Relaxed structures: P63/mcm Hf5Al3N(10-10) on R-3 CaSnF6(01-12)

2 cells of Hf5Al3N(10-10) on 3 of CaSnF6(01-12), with [0001] along [01-1-1]; the film is strained by +4.6% and −3.3% in the plane and −0.2% along its normal. The learned potential PET-MAD placed the film on the substrate, for up to three pairs of terminations. DFT then relaxed up to 6 Å on each side of the interface, with the rest of the substrate held and the rest of the film rigid, and the same atoms of each slab alone.

The interface (24 Al, 15 Ca, 90 F, 40 Hf, 8 N and 15 Sn atoms), relaxed in r2SCAN+rVV10:
192
Lattice="0 5.8886 0 -15.5289 0 0 0 0 48" pbc="T T F"
F -12.015 5.85 7.264
F -6.839 5.85 7.264
F -1.663 5.85 7.264
F -14.498 0.696 8.445
F -9.321 0.696 8.445
F -4.145 0.696 8.445
F -13.766 3.859 8.381
F -8.59 3.859 8.381
F -3.414 3.859 8.381
Sn -12.88 5.557 8.952
Sn -7.704 5.557 8.952
Sn -2.528 5.557 8.952
Ca -15.464 2.577 9.068
Ca -10.288 2.577 9.068
Ca -5.112 2.577 9.068
F -12.09 1.381 9.608
F -6.913 1.381 9.608
F -1.737 1.381 9.608
F -11.345 4.454 9.573
F -6.168 4.454 9.573
F -0.992 4.454 9.573
F -13.644 5.275 10.762
F -8.467 5.275 10.762
F -3.291 5.275 10.762
F -14.715 2.3 11.119
F -9.539 2.3 11.119
F -4.363 2.3 11.119
F -11.152 0.304 12.302
F -5.976 0.304 12.302
F -0.799 0.304 12.302
F -11.938 3.021 12.31
F -6.762 3.021 12.31
F -1.585 3.021 12.31
Sn -10.353 2.008 12.895
Sn -5.176 2.008 12.895
Sn 0 2.008 12.895
Ca -12.941 4.952 12.895
Ca -7.764 4.952 12.895
Ca -2.588 4.952 12.895
F -13.934 0.998 13.484
F -8.758 0.998 13.484
F -3.581 0.998 13.484
F -14.728 3.715 13.49
F -9.552 3.715 13.49
F -4.375 3.715 13.49
F -11.147 1.703 14.68
F -5.97 1.703 14.68
F -0.794 1.703 14.68
F -12.147 4.588 14.972
F -6.971 4.588 14.972
F -1.794 4.588 14.972
F -13.742 2.576 16.162
F -8.566 2.576 16.162
F -3.389 2.576 16.162
F -14.536 5.292 16.168
F -9.36 5.292 16.168
F -4.183 5.292 16.168
Ca -10.353 1.338 16.757
Ca -5.176 1.338 16.757
Ca 0 1.338 16.757
Sn -12.941 4.283 16.757
Sn -7.764 4.283 16.757
Sn -2.588 4.283 16.757
F -11.346 3.274 17.347
F -6.169 3.274 17.347
F -0.993 3.274 17.347
F -12.14 0.101 17.353
F -6.963 0.101 17.353
F -1.787 0.101 17.353
F -13.735 3.978 18.543
F -8.558 3.978 18.543
F -3.382 3.978 18.543
F -14.735 0.974 18.835
F -9.559 0.974 18.835
F -4.382 0.974 18.835
F -11.948 1.678 20.03
F -6.771 1.678 20.03
F -1.595 1.678 20.03
F -11.154 4.851 20.024
F -5.978 4.851 20.024
F -0.801 4.851 20.024
Sn -10.353 0.669 20.62
Sn -5.176 0.669 20.62
Sn 0 0.669 20.62
Ca -12.941 3.614 20.62
Ca -7.764 3.614 20.62
Ca -2.588 3.614 20.62
F -3.51 5.634 21.074
F -14.709 2.354 21.238
F -9.578 2.388 21.186
F -4.402 2.392 21.193
F -8.781 5.543 21.234
F -13.905 5.564 21.159
F -0.707 0.194 22.407
F -11.11 0.364 22.418
F -5.881 0.477 22.435
F -1.86 2.759 22.582
F -12.213 3.23 22.667
F -7.044 3.59 22.826
F -3.715 4.446 23.354
F -8.412 1.579 23.799
F -14.247 1.61 24.031
F -14.472 4.327 24.149
Ca -4.732 0.214 24.309
Ca -10.028 0.222 24.389
Sn -12.98 3.07 24.444
F -2.453 0.871 24.528
Sn -2.561 3.132 24.468
Ca -0.347 0.148 24.595
F -4.517 2.393 24.654
Sn -7.331 3.122 24.779
F -9.086 4.165 24.787
F -11.661 1.734 24.951
F -11.914 4.61 25.039
F -6.488 5.096 25.059
F -9.324 1.376 26.21
F -13.72 2.785 26.323
F -0.463 1.349 26.567
F -0.228 4.312 26.788
F -2.879 2.871 27.468
Al -6.852 2.963 27.718
Al -14.574 3.301 27.798
Al -3.853 5.801 27.848
Al -11.634 5.492 27.873
Hf -9.362 1.39 28.167
Hf -1.439 1.41 28.361
Hf -9.215 4.33 28.602
Hf -1.552 4.389 28.571
Hf -4.388 2.876 29.141
Hf -12.149 2.946 29.242
Hf -6.27 5.799 29.176
Hf -13.953 0.003 29.316
Hf -14.885 2.942 30.588
Al -0.76 0.076 30.72
Al -8.546 0.153 30.703
N -13.091 1.436 30.74
N -5.368 1.446 30.671
Al -9.911 2.682 30.738
Hf -7.109 2.926 30.683
N -13.107 4.367 30.747
N -5.367 4.362 30.669
Hf -11.34 5.817 30.734
Hf -3.613 5.833 30.652
Al -2.183 2.761 30.753
Hf -12.222 2.886 32.303
Hf -4.476 2.898 32.27
Hf -14.02 5.86 32.322
Hf -6.252 5.874 32.278
Hf -9.226 4.366 32.935
Hf -1.461 4.366 32.935
Hf -9.241 1.422 33.107
Hf -1.477 1.422 33.107
Al -14.673 2.951 33.535
Al -6.908 2.951 33.535
Al -11.553 5.769 33.536
Al -3.788 5.769 33.536
Al -10.792 2.966 34.837
Al -3.027 2.966 34.837
Al -15.435 5.787 34.839
Al -7.671 5.787 34.839
Hf -13.106 1.422 35.265
Hf -5.342 1.422 35.265
Hf -13.119 4.366 35.438
Hf -5.354 4.366 35.438
Hf -8.341 2.894 36.08
Hf -0.576 2.894 36.08
Hf -10.121 5.845 36.082
Hf -2.357 5.845 36.082
Al -12.4 0.121 37.638
Al -4.635 0.121 37.638
Al -13.826 2.715 37.638
Al -6.062 2.715 37.638
N -9.233 1.425 37.656
N -1.469 1.425 37.656
Hf -10.975 2.907 37.667
Hf -3.21 2.907 37.667
N -9.233 4.368 37.651
N -1.468 4.368 37.651
Hf -15.251 5.831 37.669
Hf -7.487 5.831 37.669
Hf -8.329 2.9 39.181
Hf -0.565 2.9 39.181
Hf -10.134 5.844 39.185
Hf -2.37 5.844 39.185
Hf -13.115 4.365 39.803
Hf -5.351 4.365 39.803
Hf -13.113 1.422 40.06
Hf -5.349 1.422 40.06
Al -10.764 2.986 40.591
Al -3 2.986 40.591
Al -15.464 5.758 40.591
Al -7.699 5.758 40.591

The strained slab of P63/mcm Hf5Al3N(10-10) alone (24 Al, 40 Hf and 8 N atoms), relaxed in r2SCAN+rVV10:
72
Lattice="0 5.8886 0 -15.5289 0 0 0 0 25.92" pbc="T T F"
Al -10.752 0.274 6.598
Al -2.979 0.351 6.599
Al -6.105 3.385 6.598
Al -13.86 3.461 6.598
Hf -8.439 1.857 7.136
Hf -0.643 1.877 7.136
Hf -8.425 4.797 7.361
Hf -0.659 4.826 7.361
Hf -13.219 0.386 7.963
Hf -5.45 0.391 7.962
Hf -11.393 3.348 7.962
Hf -3.634 3.342 7.961
Hf -10.557 0.384 9.493
Hf -2.789 0.375 9.495
Al -7.715 0.538 9.521
Al -15.479 0.551 9.525
N -12.306 1.866 9.481
N -4.542 1.867 9.476
Al -9.134 3.184 9.525
Al -1.369 3.197 9.52
Hf -14.055 3.352 9.493
Hf -6.295 3.361 9.495
N -12.306 4.811 9.483
N -4.542 4.811 9.48
Hf -13.201 0.398 11.078
Hf -5.435 0.412 11.076
Hf -11.411 3.334 11.077
Hf -3.648 3.321 11.075
Hf -8.418 4.81 11.727
Hf -0.654 4.81 11.727
Hf -8.434 1.866 11.9
Hf -0.669 1.866 11.9
Al -10.745 0.325 12.328
Al -2.981 0.325 12.328
Al -13.865 3.395 12.328
Al -6.101 3.395 12.328
Al -14.628 0.343 13.632
Al -6.863 0.343 13.632
Al -9.984 3.41 13.63
Al -2.22 3.41 13.63
Hf -12.299 1.866 14.058
Hf -4.534 1.866 14.058
Hf -12.311 4.81 14.23
Hf -4.547 4.81 14.23
Hf -9.313 0.401 14.874
Hf -1.549 0.401 14.874
Hf -15.297 3.338 14.872
Hf -7.533 3.338 14.872
Al -11.592 0.566 16.43
Al -3.828 0.566 16.43
N -8.426 1.869 16.448
N -0.661 1.869 16.448
Al -13.019 3.159 16.43
Al -5.254 3.159 16.43
N -8.425 4.812 16.444
N -0.661 4.812 16.444
Hf -14.444 0.387 16.462
Hf -6.679 0.387 16.462
Hf -10.167 3.351 16.459
Hf -2.403 3.351 16.459
Hf -9.327 0.399 17.977
Hf -1.563 0.399 17.977
Hf -15.286 3.344 17.974
Hf -7.521 3.344 17.974
Hf -12.308 4.809 18.595
Hf -4.543 4.809 18.595
Hf -12.306 1.866 18.853
Hf -4.541 1.866 18.853
Al -14.656 0.314 19.383
Al -6.892 0.314 19.383
Al -9.957 3.43 19.384
Al -2.193 3.43 19.384
